Relaxed structures: Pm-3m TmAu(110) on Imm2 Cu2GeTe3(010)

3 cells of TmAu(110) on 2 of Cu2GeTe3(010), with [1-11] along [001]; the film is strained by −0.4% and −3.2% in the plane and +2.0% along its normal. The learned potential PET-MAD placed the film on the substrate, for up to three pairs of terminations. DFT then relaxed up to 6 Å on each side of the interface, with the rest of the substrate held and the rest of the film rigid, and the same atoms of each slab alone.

The interface (15 Au, 8 Cu, 4 Ge, 12 Te and 15 Tm atoms), relaxed in r2SCAN+rVV10:
54
Lattice="0 5.8861 0 -8.5597 0 0 0 0 38.4" pbc="T T F"
Te -6.427 4.366 7.243
Te -2.147 4.366 7.243
Cu -4.285 5.487 7.923
Cu -0.005 5.487 7.923
Te -4.283 1.495 9.543
Te -0.003 1.495 9.543
Ge -6.423 3.132 9.497
Ge -2.143 3.132 9.497
Cu -8.558 0.016 11.623
Cu -4.278 0.016 11.623
Te -6.418 4.535 11.699
Te -2.139 4.535 11.699
Te -4.264 1.596 13.623
Te -0.003 1.603 13.605
Cu -6.411 2.94 13.714
Cu -2.135 2.969 13.739
Ge -4.312 0.204 15.828
Ge 0 0.262 15.857
Te -6.423 4.396 15.855
Te -2.145 4.404 15.895
Te -4.113 1.849 18.022
Te -8.31 1.9 18.197
Cu -2.035 3.454 18.323
Cu -6.317 3.682 18.334
Tm -3.066 5.763 20.128
Tm -6.042 1.735 20.346
Tm -0.11 4.014 20.378
Au -2.959 2.912 20.749
Au -5.816 4.741 20.687
Au -0.332 0.966 20.859
Au -4.397 0.825 22.654
Au -7.348 2.902 22.933
Au -1.69 4.878 22.889
Tm -4.491 3.806 23.047
Tm -1.66 1.927 23.107
Tm -7.307 5.834 23.073
Au -0.231 0.921 25.522
Tm -5.938 1.902 25.522
Au -3.085 2.883 25.522
Tm -0.231 3.864 25.522
Au -5.938 4.845 25.522
Tm -3.085 5.826 25.522
Tm -1.667 1.901 28.094
Tm -4.52 3.863 28.094
Tm -7.373 5.825 28.094
Au -4.522 0.921 28.384
Au -7.375 2.883 28.384
Au -1.669 4.845 28.384
Au -0.243 0.922 30.513
Au -3.096 2.884 30.513
Au -5.949 4.846 30.513
Tm -5.947 1.905 30.895
Tm -0.241 3.867 30.895
Tm -3.094 5.829 30.895

The strained slab of Pm-3m TmAu(110) alone (15 Au and 15 Tm atoms), relaxed in r2SCAN+rVV10:
30
Lattice="0 5.8861 0 -8.5597 0 0 0 0 24" pbc="T T F"
Tm -3.031 0.043 6.866
Tm -5.884 2.005 6.866
Tm -0.177 3.967 6.866
Au -0.178 1.024 7.179
Au -3.031 2.986 7.179
Au -5.884 4.948 7.178
Au -4.459 1.025 9.368
Au -7.313 2.987 9.368
Au -1.606 4.949 9.368
Tm -7.31 0.044 9.509
Tm -1.604 2.006 9.509
Tm -4.457 3.968 9.509
Tm -3.026 0.042 11.985
Au -0.172 1.023 11.985
Tm -5.879 2.004 11.985
Au -3.026 2.985 11.985
Tm -0.172 3.966 11.985
Au -5.879 4.947 11.985
Tm -7.314 0.041 14.556
Tm -1.608 2.003 14.556
Tm -4.461 3.965 14.556
Au -4.463 1.023 14.847
Au -7.316 2.985 14.847
Au -1.61 4.947 14.847
Au -0.184 1.024 16.976
Au -3.037 2.986 16.976
Au -5.891 4.948 16.976
Tm -3.035 0.045 17.358
Tm -5.888 2.007 17.358
Tm -0.182 3.969 17.358
